Relaxed structures from a DFT study of gaseous InHMe2; name: hydridodimethylindium

They can include metastable forms and fragments. An ion may have rearranged or come apart. Learned potentials proposed many of the starting structures.

The neutral form of InHMe2 (2 C, 7 H and 1 In atoms, singlet), relaxed in ωB97X-D3(BJ):
10
pbc="F F F"
In -0.38 -0.369 -0.603
H -1.163 -1.166 -1.925
C -1.467 0.997 0.652
H -1.406 0.677 1.695
H -1.021 1.993 0.592
H -2.518 1.07 0.369
C 1.706 -0.746 -0.234
H 2.056 -0.251 0.672
H 2.304 -0.387 -1.077
H 1.889 -1.819 -0.142

The cation of InHMe2 (2 C, 7 H and 1 In atoms, charge +1, doublet), relaxed in ωB97X-D3(BJ):
10
pbc="F F F"
In -1.083 0.013 0.524
H -2.426 1.003 0.435
C 0.321 -1.471 0.957
H 1.222 -1.004 1.359
H 0.566 -2.01 0.041
H -0.097 -2.16 1.692
C 0.322 1.347 -1.181
H 1.226 0.747 -1.194
H -0.376 1.255 -2.009
H 0.326 2.281 -0.625

The anion of InHMe2 (2 C, 7 H and 1 In atoms, charge -1, doublet), relaxed in ωB97X-D3(BJ):
10
pbc="F F F"
In -0.582 -0.917 0.081
H 0.299 -2.441 0.46
C -0.274 0.567 1.713
H -0.832 1.488 1.514
H 0.791 0.823 1.788
H -0.598 0.173 2.682
C 0.193 -0.041 -1.815
H 1.253 0.221 -1.698
H 0.105 -0.744 -2.648
H -0.355 0.87 -2.076
